Relaxed structures from a DFT study of an O vacancy near the interface of amorphous Al2O3 on amorphous InGaZn4O7

They can include metastable forms and reference structures, such as a clean host or a free molecule. Learned potentials proposed many of the starting structures, and made any amorphous part.

A periodic cell (Al52Ga11In11O154Zn44, charge +2), relaxed in HSE06:
272
Lattice="11 0 0 0 11 0 0 0 25.5228" pbc="T T T"
Al 3.664 1.324 0.033
Zn 3.582 4.345 0.072
Zn 0.599 1.325 0.216
O 5.522 3.827 0.173
O 8.612 7.756 0.191
Al 10.729 4.56 0.33
Zn 2.277 6.961 0.369
Zn 5.132 8.635 0.382
Ga 6.674 0.483 0.504
Zn 10.555 7.891 0.48
O 7.043 9.717 0.557
In 7.625 5.825 0.691
O 3.238 8.827 0.769
Zn 8.631 2.312 1.391
O 3.018 5.595 1.427
O 6.046 7.203 1.424
O 3.97 1.873 1.678
O 10.445 1.571 1.816
O 6.889 1.371 2.09
O 7.784 3.988 2.059
O 10.891 4.471 2.113
O 0.893 7.607 2.091
In 7.765 8.457 2.123
In 5.736 3.204 2.265
Zn 4.481 6.534 2.367
Zn 1.374 5.697 2.557
O 8.685 6.593 2.557
Zn 2.386 8.917 2.601
Zn 10.695 10.909 2.765
Ga 3.063 0.985 3.027
O 9.55 9.36 2.959
O 1.681 10.707 3.008
Zn 0.34 2.802 3.166
O 4.892 4.893 3.299
Zn 10.513 7.706 3.53
In 8.941 4.831 3.638
O 3.81 7.929 3.603
O 6.978 9.611 3.633
O 4.413 0.026 3.806
Zn 6.327 0.666 3.837
O 2.191 2.467 3.789
O 5.54 2.556 4.348
O 1.958 5.494 4.432
Zn 5.278 9 4.404
In 3.446 3.896 4.611
Ga 8.655 10.039 4.602
O 10.212 3.428 4.692
O 10.275 0.198 4.762
Zn 5.76 5.767 4.816
O 0.948 8.432 4.84
O 9.956 6.359 5.02
Zn 2.62 7.33 5.056
Zn 1.055 10.392 5.071
O 7.681 0.467 5.345
O 7.58 5.047 5.267
O 6.367 7.415 5.531
Zn 4.253 0.551 5.674
In 0.382 4.886 5.724
O 8.93 8.685 5.832
Zn 9.41 1.597 5.915
Ga 8.14 6.894 5.881
O 2.391 0.292 6.142
O 4.635 4.689 6.065
In 6.437 3.283 6.161
O 5.035 9.786 6.174
In 10.783 8.015 6.565
O 1.784 3.646 6.667
O 3.232 7.753 6.831
Zn 6.591 10.872 6.861
O 5.355 1.528 6.974
Zn 1.495 1.726 6.973
O 8.184 2.528 7.143
Zn 5.284 8.144 7.158
Zn 2.813 9.656 7.337
O 0.548 6.221 7.408
O 10.685 1.528 7.572
O 0.802 9.458 7.558
O 8.692 6.907 7.715
Zn 4.645 5.18 7.953
O 6.226 4.114 8.181
Zn 2.297 6.877 8.252
O 6.728 9.786 8.428
Zn 4.224 1.303 8.525
Zn 9.7 2.934 8.541
Ga 1.931 3.911 8.515
O 5.57 6.826 8.508
Zn 0.033 10.88 8.567
Zn 6.999 2.45 8.767
Zn 7.276 5.691 8.792
O 3.797 10.42 8.849
O 2.524 2.188 8.858
Zn 10.229 5.791 8.913
In 8.241 8.565 8.989
O 3.08 5.186 9.111
O 0.348 4.05 9.415
O 8.759 4.549 9.374
O 9.456 10.159 9.587
O 5.67 1.537 9.887
O 2.387 7.756 9.922
Zn 5.623 10.348 10.026
O 8.569 2.132 10.101
O 1.079 0.014 10.252
O 7.503 7.189 10.348
O 10.509 7.16 10.254
Zn 5.491 7.342 10.376
Ga 8.491 0.401 10.638
In 2.784 9.716 10.56
In 2.131 1.761 10.899
Ga 8.372 3.788 11.11
Ga 1.116 7.271 11.106
O 4.691 8.94 11.124
Zn 3.456 5.192 11.248
Ga 5.37 2.59 11.349
Zn 10.714 9.913 11.253
O 7.094 10.51 11.309
Zn 0.274 4.409 11.387
O 3.66 3.265 11.483
O 6.589 3.992 11.481
Zn 8.97 6.995 11.575
O 3.477 0.407 11.688
O 9.493 5.062 11.901
O 4.886 6.293 11.94
O 0.642 2.615 12.077
O 1.592 5.717 12.07
O 1.197 8.861 12.091
O 9.589 0.292 12.15
O 9.391 8.672 12.474
Zn 4.331 8.161 12.846
Ga 10.176 1.814 12.943
Zn 6.395 5.523 12.859
Zn 7.948 9.854 12.872
O 8.586 2.761 12.976
O 5.651 1.703 13.059
Al 4.15 0.524 13.292
Zn 10.946 8.508 13.524
Zn 9.534 5.427 13.836
O 7.877 6.464 13.809
O 2.951 7.16 13.93
Ga 7.109 2.494 14.018
Al 1.709 5.81 14.017
O 4.438 9.981 14.005
Zn 1.599 2.63 14.074
Zn 4.332 3.209 14.087
O 3.223 1.615 14.239
O 0.035 4.273 14.291
O 2.779 4.351 14.31
O 0.13 6.831 14.283
O 0.125 1.302 14.387
O 6.191 4.119 14.356
O 7.213 9.92 14.644
O 5.582 7.799 14.674
Al 4.014 7.184 15.269
Al 7.441 7.467 15.263
Al 5.546 9.566 15.292
O 7.476 1.605 15.628
Al 10.581 1.031 16
Al 10.87 3.914 15.99
O 1.649 5.834 15.993
O 9.104 7.863 15.995
O 9.549 10.585 15.966
Al 7.8 10.899 15.974
Al 5.963 4.632 16.101
O 4.353 5.662 16.113
Al 0.085 6.757 16.07
O 4.636 3.218 16.212
Al 2.875 4.383 16.189
O 1.497 3.161 16.314
O 9.79 2.587 16.464
O 6.923 6.231 16.451
O 10.043 5.396 16.625
O 5.347 10.981 16.558
O 3.506 8.047 16.711
O 6.51 8.773 16.777
O 7.475 3.98 16.918
O 0.516 8.33 16.863
Al 9.908 9.121 16.914
Al 4.873 1.682 17.078
O 0.694 0.617 17.203
Al 7.973 2.33 17.338
Al 8.462 5.33 17.518
Al 1.656 1.955 17.616
Al 3.593 6.331 17.748
Al 2.098 8.572 17.708
O 7.698 10.994 17.77
O 3.315 1.427 17.917
O 3.071 4.634 17.998
Al 6.485 7.383 17.981
Al 6.114 10.152 18.061
O 6.209 2.225 18.171
O 5.118 6.415 18.603
O 9.591 9.427 18.635
O 7.834 6.511 18.707
O 2.364 7.142 18.679
O 2.281 9.954 18.745
O 9.072 1.85 18.77
O 1.084 2.92 18.971
O 9.226 4.456 19.034
O 5.993 8.734 19.147
Al 9.044 0.116 19.216
Al 3.378 0.236 19.242
O 5.13 0.065 19.34
Al 10.289 3.055 19.294
Al 2.558 4.154 19.628
Al 5.787 3 19.686
Al 10.015 8.424 20.029
O 3.99 3.025 20.112
O 6.537 4.559 20.083
O 1.144 5.263 20.111
Al 8.306 5.514 20.181
Al 5.289 5.786 20.25
O 0.739 8.399 20.191
O 10.703 0.262 20.272
Al 1.966 6.967 20.389
Al 1.172 10.116 20.395
O 9.505 6.861 20.484
O 7.827 10.875 20.513
Al 5.062 8.54 20.644
O 3.616 5.485 20.673
O 2.471 0.323 20.755
Al 6.157 0.288 20.897
O 3.332 8.266 21.003
O 5.975 2.015 21.13
O 10.545 3.006 21.057
O 5.901 7.081 21.27
Al 0.58 4.383 21.501
O 9.435 9.11 21.553
Al 10.812 1.364 21.739
O 5.354 9.913 21.667
Al 4.367 2.573 21.851
O 2.191 3.751 22.035
O 8.394 5.506 22.024
O 1.86 6.593 22.167
Al 9.07 7.276 22.18
Al 8.459 10.467 22.193
O 0.911 10.098 22.356
O 9.279 1.095 22.535
Al 3.306 5.286 22.546
Al 2.394 0.27 22.563
O 4.018 1.08 22.718
O 4.763 4.039 22.811
Al 3.017 8.014 22.782
O 6.879 0.286 22.946
O 1.151 1.589 22.936
O 10.78 4.837 23.005
O 7.683 7.851 23.064
O 4.244 6.773 23.198
Al 6.02 7.164 23.151
O 10.479 7.503 23.261
O 7.578 3.342 23.41
Al 8.951 4.574 23.378
Al 10.669 9.291 23.43
Al 5.105 10.513 23.386
Al 7.933 1.623 23.544
O 3.273 9.811 23.469
Al 0.831 6.345 23.681
Al 1.704 3.226 23.779
O 9.009 9.913 23.853
Al 6.067 4.166 24.035
O 2.302 5.049 24.101
O 5.785 8.833 24.088
O 1.956 7.854 24.226
O 6.58 5.819 24.253
Al 7.757 8.862 24.557
O 3.093 2.7 24.717
Al 2.154 9.56 25.016
O 5.084 0.381 25.064
O 0.448 3.141 25.091
O 9.103 4.705 25.149
O 0.336 9.528 25.115
O 8.05 1.434 25.26
O 0.371 6.139 25.434
O 2.215 0.307 25.498

A periodic cell (Al52Ga11In11O154Zn44, charge +1, net moment 1 μB), relaxed in HSE06:
272
Lattice="11 0 0 0 11 0 0 0 25.5228" pbc="T T T"
Al 3.619 1.306 0.038
Zn 3.549 4.332 0.049
Zn 0.561 1.301 0.203
O 5.492 3.815 0.16
O 8.574 7.739 0.182
Al 10.7 4.538 0.336
Zn 2.249 6.946 0.365
Zn 10.527 7.87 0.432
Zn 5.099 8.623 0.385
Ga 6.644 0.478 0.497
O 7.007 9.709 0.563
In 7.597 5.815 0.677
O 3.203 8.81 0.763
Zn 8.607 2.299 1.39
O 2.998 5.581 1.42
O 6.024 7.193 1.428
O 3.945 1.855 1.684
O 10.425 1.565 1.821
O 6.863 1.37 2.084
O 7.767 3.987 2.056
O 10.87 4.461 2.118
O 0.87 7.597 2.084
In 7.75 8.451 2.118
In 5.71 3.202 2.255
Zn 4.453 6.53 2.366
Zn 1.356 5.693 2.558
O 8.672 6.592 2.555
Zn 2.361 8.91 2.595
Zn 10.703 10.905 2.771
O 9.538 9.369 2.941
O 1.676 10.699 3.027
Ga 3.053 0.979 3.051
Zn 0.327 2.792 3.17
O 4.875 4.892 3.299
Zn 10.495 7.713 3.53
In 8.934 4.833 3.638
O 3.799 7.935 3.604
O 6.964 9.618 3.619
O 4.404 0.03 3.837
Zn 6.311 0.675 3.844
O 2.18 2.469 3.798
O 5.534 2.567 4.349
O 1.953 5.498 4.433
Zn 5.276 9 4.41
In 3.437 3.894 4.626
Ga 8.641 10.054 4.577
O 10.209 3.429 4.698
O 10.271 0.205 4.76
Zn 5.756 5.763 4.808
O 0.927 8.427 4.849
O 9.95 6.35 5.024
Zn 2.603 7.342 5.057
Zn 1.03 10.386 5.12
O 7.679 0.48 5.333
O 7.576 5.056 5.27
O 6.351 7.41 5.531
Zn 4.266 0.53 5.717
In 0.379 4.891 5.729
O 8.921 8.683 5.773
Zn 9.422 1.605 5.916
Ga 8.127 6.913 5.888
O 4.634 4.696 6.071
O 2.394 0.3 6.155
In 6.442 3.287 6.162
O 5.104 9.795 6.184
In 10.747 8.017 6.577
O 1.795 3.656 6.669
O 3.231 7.79 6.826
Zn 6.636 10.883 6.889
O 5.372 1.537 6.996
Zn 1.511 1.732 7.005
O 8.193 2.532 7.131
Zn 5.28 8.16 7.167
O 0.56 6.237 7.408
Zn 2.756 9.665 7.38
O 0.741 9.523 7.513
O 10.699 1.55 7.588
O 8.725 6.987 7.721
Zn 4.683 5.198 7.957
O 6.26 4.135 8.174
Zn 2.308 6.892 8.245
Zn 4.235 1.301 8.549
Zn 9.709 2.963 8.532
Ga 1.956 3.934 8.515
O 5.609 6.851 8.514
O 6.809 9.843 8.484
Zn 0.036 10.912 8.633
Zn 7.008 2.454 8.764
Zn 7.308 5.731 8.804
O 3.79 10.433 8.833
O 2.551 2.223 8.888
Zn 10.252 5.832 8.934
O 3.109 5.218 9.099
In 8.321 8.623 9.09
O 8.79 4.589 9.347
O 0.382 4.089 9.421
O 9.517 10.216 9.703
O 5.686 1.547 9.909
O 2.372 7.829 9.877
O 8.576 2.179 10.072
Zn 5.73 10.411 10.087
O 1.114 0.082 10.291
O 10.501 7.206 10.268
O 7.556 7.223 10.401
Zn 5.549 7.39 10.378
In 2.824 9.766 10.58
Ga 8.574 0.493 10.745
In 2.137 1.827 10.949
Ga 8.379 3.831 11.091
Ga 1.114 7.371 11.097
O 4.751 9.004 11.097
Zn 3.492 5.248 11.208
Ga 5.402 2.636 11.351
O 6.576 4.079 11.382
Zn 0.324 4.494 11.373
Zn 10.801 10.056 11.444
O 7.19 10.553 11.393
O 3.697 3.322 11.51
O 3.509 0.467 11.704
Zn 9.017 7.081 11.69
O 9.531 5.08 11.89
O 4.901 6.356 11.93
O 1.661 5.813 12.043
O 1.3 8.909 12.108
O 9.671 0.472 12.248
O 0.698 2.742 12.154
O 9.555 8.732 12.588
O 8.445 2.756 12.848
Zn 6.404 5.534 12.809
Zn 4.456 8.27 12.846
Zn 8.13 9.947 12.95
O 5.664 1.765 13.073
Ga 10.159 2.096 13.117
Al 4.201 0.58 13.3
O 7.886 6.475 13.739
Zn 0.148 8.678 13.744
Zn 9.514 5.383 13.845
Al 1.874 5.995 13.947
O 3.065 7.299 13.927
Zn 4.325 3.275 14.043
O 4.532 10.044 14
Ga 7.118 2.533 14.067
Zn 1.628 2.616 14.109
O 2.717 4.397 14.235
O 0.159 6.722 14.197
O 3.264 1.644 14.269
O 6.191 4.161 14.347
O 0.194 1.256 14.354
O 10.438 3.785 14.378
O 5.668 7.883 14.641
O 7.301 10.11 14.677
Al 7.438 7.403 15.223
Al 4.109 7.277 15.289
Al 5.666 9.678 15.29
Al 0.228 0.01 15.487
O 7.693 1.718 15.662
O 1.718 5.899 15.919
Al 8.01 0.019 15.987
Al 0.119 6.698 16.012
O 9.053 7.757 15.989
O 9.667 10.43 16.04
Al 10.729 3.747 16.088
Al 2.838 4.42 16.129
Al 5.953 4.648 16.107
O 4.346 5.694 16.06
O 1.464 3.18 16.222
O 4.634 3.244 16.177
O 6.859 6.244 16.422
O 5.352 0.045 16.552
O 10.081 5.377 16.603
O 3.501 8.064 16.727
O 6.486 8.799 16.777
O 1.052 0.39 16.892
O 7.461 4.01 16.944
O 0.465 8.24 16.918
Al 9.811 8.945 16.998
Al 4.857 1.718 17.072
O 9.869 2.737 17.185
Al 1.634 1.889 17.46
Al 7.992 2.383 17.494
Al 8.507 5.318 17.546
Al 3.58 6.331 17.709
Al 2.072 8.555 17.725
O 7.724 10.983 17.755
O 3.309 1.455 17.901
O 3.049 4.632 17.928
Al 6.461 7.389 17.958
Al 6.107 10.166 18.029
O 6.178 2.253 18.178
O 5.101 6.395 18.576
O 7.814 6.517 18.682
O 2.358 7.112 18.666
O 9.509 9.352 18.686
O 2.281 9.926 18.778
O 1.109 2.82 18.87
O 8.817 1.822 19.077
Al 10.22 2.989 19.074
O 9.198 4.486 19.069
O 5.947 8.738 19.127
Al 3.353 0.261 19.222
O 5.11 0.069 19.325
Al 8.963 0.068 19.263
Al 2.5 4.057 19.506
Al 5.771 2.995 19.71
O 3.962 3.026 20.088
O 6.505 4.564 20.106
O 1.154 5.191 20.07
Al 10.014 8.417 20.09
O 10.688 0.177 20.237
Al 8.259 5.513 20.188
Al 5.252 5.791 20.233
O 0.735 8.343 20.179
Al 1.987 6.893 20.372
Al 1.196 10.06 20.398
O 9.426 6.88 20.513
O 7.755 10.729 20.549
Al 5.028 8.545 20.628
O 2.453 0.328 20.748
O 3.587 5.494 20.663
Al 6.109 0.267 20.89
O 10.564 2.95 20.911
O 3.303 8.251 20.996
O 5.915 1.991 21.145
O 5.872 7.085 21.257
Al 0.569 4.288 21.434
O 9.5 9.113 21.642
Al 10.757 1.352 21.654
O 5.289 9.913 21.671
Al 4.276 2.572 21.844
O 2.195 3.691 22.035
O 8.367 5.484 22.049
O 1.827 6.56 22.152
Al 9.033 7.23 22.215
Al 8.411 10.425 22.223
O 0.938 10.028 22.341
O 9.235 1.071 22.493
Al 3.279 5.264 22.525
Al 2.35 0.257 22.553
O 3.96 1.08 22.739
O 4.731 4.025 22.808
Al 2.978 7.999 22.767
O 1.075 1.556 22.909
O 6.839 0.263 22.972
O 10.778 4.745 22.961
O 7.643 7.867 23.044
Al 5.98 7.161 23.139
O 4.209 6.76 23.186
O 10.443 7.441 23.286
O 7.557 3.321 23.408
Al 8.953 4.522 23.365
Al 10.625 9.256 23.372
Al 5.06 10.508 23.39
Al 7.906 1.6 23.533
O 3.249 9.794 23.478
Al 0.817 6.295 23.666
Al 1.647 3.2 23.763
O 8.974 9.904 23.883
Al 6.043 4.157 24.019
O 2.268 5.024 24.085
O 5.752 8.82 24.094
O 6.54 5.817 24.248
O 1.932 7.82 24.217
Al 7.712 8.857 24.561
O 3.025 2.679 24.734
Al 2.119 9.536 24.997
O 5.046 0.37 25.073
O 0.399 3.116 25.089
O 9.083 4.694 25.137
O 0.303 9.501 25.073
O 8.028 1.424 25.256
O 0.351 6.107 25.427
O 2.175 0.28 25.506

A periodic cell (Al52Ga11In11O154Zn44), relaxed in HSE06:
272
Lattice="11 0 0 0 11 0 0 0 25.5228" pbc="T T T"
O 2.172 0.28 -0.001
Al 3.616 1.305 0.057
Zn 3.566 4.341 0.058
Zn 0.553 1.293 0.211
O 5.504 3.815 0.165
O 8.576 7.746 0.184
Al 10.696 4.543 0.345
Zn 2.255 6.941 0.352
Zn 10.529 7.877 0.441
Zn 5.094 8.625 0.375
Ga 6.646 0.482 0.5
O 7.009 9.714 0.565
In 7.595 5.816 0.673
O 3.198 8.806 0.761
Zn 8.611 2.288 1.408
O 2.999 5.588 1.423
O 6.017 7.196 1.42
O 3.954 1.841 1.703
O 10.425 1.554 1.832
O 6.866 1.363 2.092
O 7.771 3.978 2.056
O 10.868 4.463 2.125
O 0.862 7.597 2.088
In 7.748 8.449 2.115
In 5.713 3.195 2.262
Zn 4.456 6.529 2.371
O 8.652 6.582 2.548
Zn 1.355 5.697 2.559
Zn 2.357 8.908 2.597
Zn 10.723 10.894 2.789
O 9.536 9.367 2.928
O 1.679 10.689 3.027
Ga 3.049 0.965 3.069
Zn 0.328 2.785 3.17
O 4.867 4.883 3.296
Zn 10.488 7.714 3.543
In 8.932 4.827 3.639
O 3.794 7.932 3.602
O 6.957 9.615 3.609
O 2.178 2.465 3.796
O 4.404 0.022 3.852
Zn 6.303 0.672 3.855
O 5.542 2.565 4.351
O 1.954 5.486 4.429
Zn 5.279 8.986 4.414
In 3.433 3.882 4.636
Ga 8.63 10.05 4.566
O 10.203 3.409 4.695
O 10.26 0.194 4.761
Zn 5.749 5.744 4.81
O 0.906 8.402 4.861
O 9.951 6.321 5.01
Zn 2.59 7.338 5.049
Zn 0.978 10.349 5.213
O 7.675 0.47 5.337
O 7.572 5.048 5.271
O 6.335 7.397 5.52
Zn 4.264 0.498 5.74
In 0.38 4.867 5.723
O 8.917 8.655 5.724
Zn 9.425 1.598 5.919
Ga 8.109 6.904 5.88
O 4.636 4.679 6.075
O 2.393 0.288 6.153
In 6.443 3.269 6.171
O 5.135 9.784 6.184
In 10.713 7.975 6.595
O 1.806 3.644 6.662
O 3.225 7.793 6.809
Zn 6.648 10.878 6.911
O 5.372 1.524 7.001
Zn 1.53 1.718 7.024
O 8.192 2.513 7.133
Zn 5.273 8.16 7.177
O 0.565 6.206 7.397
O 0.692 9.555 7.438
Zn 2.721 9.646 7.396
O 10.706 1.549 7.578
O 8.744 7.004 7.699
Zn 4.696 5.18 7.964
O 6.274 4.125 8.175
Zn 2.321 6.857 8.217
Zn 9.719 2.945 8.54
Ga 1.965 3.919 8.515
O 5.615 6.84 8.502
O 6.813 9.835 8.505
Zn 4.245 1.274 8.567
Zn 0.031 10.912 8.643
Zn 7.022 2.448 8.779
Zn 7.319 5.729 8.815
O 3.77 10.416 8.814
O 2.558 2.207 8.877
Zn 10.27 5.798 8.943
O 3.117 5.204 9.085
In 8.346 8.626 9.111
O 8.798 4.574 9.329
O 0.395 4.066 9.431
O 9.518 10.233 9.699
O 2.373 7.825 9.819
O 5.698 1.537 9.918
O 8.586 2.174 10.078
Zn 5.779 10.417 10.141
O 10.51 7.219 10.209
O 1.114 0.086 10.282
O 7.566 7.203 10.384
Zn 5.557 7.387 10.368
In 2.832 9.755 10.577
Ga 8.605 0.496 10.783
In 2.13 1.823 10.95
Ga 8.38 3.829 11.097
Ga 1.117 7.38 11.061
O 4.77 9.004 11.084
Zn 3.487 5.255 11.221
Ga 5.399 2.65 11.348
O 6.574 4.093 11.36
Zn 0.33 4.481 11.398
O 7.228 10.552 11.443
O 3.689 3.326 11.473
Zn 10.84 10.052 11.497
O 3.526 0.474 11.682
Zn 9.05 7.105 11.671
O 9.53 5.093 11.865
O 4.908 6.36 11.917
O 1.661 5.821 12.016
O 1.379 8.902 12.048
O 0.702 2.731 12.173
O 9.714 0.489 12.267
O 9.629 8.724 12.539
O 8.419 2.741 12.825
Zn 6.413 5.552 12.807
Zn 4.462 8.283 12.842
Zn 8.217 9.912 12.984
O 5.651 1.791 13.069
Ga 10.142 2.12 13.159
Al 4.203 0.591 13.285
O 7.876 6.519 13.73
Zn 9.535 5.477 13.823
Zn 0.314 8.859 13.844
Al 1.853 6.023 13.932
O 3.081 7.296 13.908
O 4.569 10.062 13.974
Ga 7.109 2.545 14.069
Zn 1.607 2.582 14.122
Zn 4.314 3.284 14.062
O 2.698 4.408 14.216
O 0.156 6.74 14.167
O 3.255 1.647 14.25
O 10.376 3.837 14.344
O 6.195 4.182 14.339
O 0.088 1.369 14.498
O 5.664 7.899 14.647
O 7.337 10.104 14.694
Al 7.444 7.428 15.231
Al 4.103 7.287 15.284
Al 5.685 9.693 15.279
Al 0.287 10.862 15.334
O 7.657 1.726 15.668
O 1.706 5.934 15.901
Al 8.053 0.037 15.996
Al 10.682 3.72 16.044
O 4.342 5.697 16.048
Al 0.082 6.723 15.985
O 9.062 7.763 16.002
Al 2.786 4.456 16.093
Al 5.949 4.656 16.102
O 9.691 10.49 16.131
O 1.437 3.193 16.199
O 4.654 3.236 16.16
O 6.861 6.251 16.416
O 5.327 0.039 16.55
O 10.072 5.368 16.586
O 3.494 8.059 16.731
O 1.147 0.303 16.752
O 6.486 8.798 16.78
O 7.44 4.016 16.966
O 0.44 8.185 17.006
Al 9.832 8.969 16.998
Al 4.85 1.717 17.066
O 9.832 2.742 17.181
Al 1.609 1.816 17.355
Al 7.964 2.38 17.502
Al 8.514 5.315 17.54
Al 3.586 6.336 17.699
Al 2.056 8.55 17.726
O 7.69 0.006 17.763
O 3.292 1.471 17.893
O 3.031 4.637 17.884
Al 6.463 7.385 17.954
Al 6.088 10.162 18.017
O 6.149 2.261 18.198
O 5.108 6.379 18.572
O 7.81 6.506 18.685
O 2.389 7.116 18.686
O 9.484 9.351 18.699
O 1.085 2.754 18.793
O 2.263 9.923 18.79
O 8.807 1.82 19.088
Al 10.208 2.975 19.05
O 9.208 4.485 19.075
O 5.933 8.736 19.126
Al 3.326 0.267 19.207
O 5.083 0.063 19.315
Al 8.94 0.06 19.251
Al 2.424 3.951 19.369
Al 5.727 3.022 19.716
O 3.909 3.071 20.067
O 6.498 4.572 20.129
O 1.214 5.124 20.065
Al 10.023 8.417 20.086
O 10.683 0.161 20.241
Al 8.266 5.511 20.186
Al 5.264 5.821 20.247
O 0.742 8.326 20.203
Al 2.051 6.859 20.385
Al 1.199 10.045 20.4
O 9.422 6.883 20.513
Al 5.026 8.571 20.637
O 7.732 10.748 20.554
O 3.623 5.579 20.735
O 2.442 0.34 20.751
Al 6.081 0.296 20.866
O 10.611 2.931 20.889
O 3.302 8.28 21.019
O 5.837 2.006 21.143
O 5.884 7.12 21.272
Al 0.625 4.25 21.443
Al 10.759 1.337 21.649
O 9.488 9.114 21.643
O 5.28 9.946 21.674
Al 4.177 2.615 21.847
O 2.25 3.651 22.081
O 8.381 5.481 22.052
O 1.823 6.55 22.161
Al 9.029 7.235 22.212
Al 8.399 10.436 22.217
O 0.933 10.031 22.349
O 9.232 1.08 22.49
Al 3.303 5.288 22.549
Al 2.34 0.263 22.559
O 3.929 1.106 22.76
O 4.732 4.038 22.826
Al 2.975 8.016 22.777
O 1.06 1.557 22.929
O 6.836 0.282 22.988
O 10.805 4.718 22.957
Al 5.98 7.177 23.149
O 7.649 7.863 23.061
O 4.209 6.79 23.226
O 10.438 7.439 23.286
O 7.568 3.325 23.411
Al 8.971 4.517 23.36
Al 10.616 9.257 23.37
Al 5.057 10.538 23.39
Al 7.912 1.604 23.542
O 3.246 9.806 23.489
Al 0.814 6.297 23.665
Al 1.647 3.201 23.795
O 8.969 9.916 23.88
Al 6.052 4.158 24.018
O 2.274 5.034 24.101
O 5.759 8.841 24.092
O 1.917 7.83 24.216
O 6.536 5.821 24.253
Al 7.713 8.866 24.564
O 3.014 2.687 24.777
Al 2.111 9.542 25.001
O 5.045 0.38 25.081
O 0.391 3.116 25.109
O 9.088 4.704 25.131
O 0.294 9.509 25.075
O 8.034 1.429 25.265
O 0.349 6.11 25.429
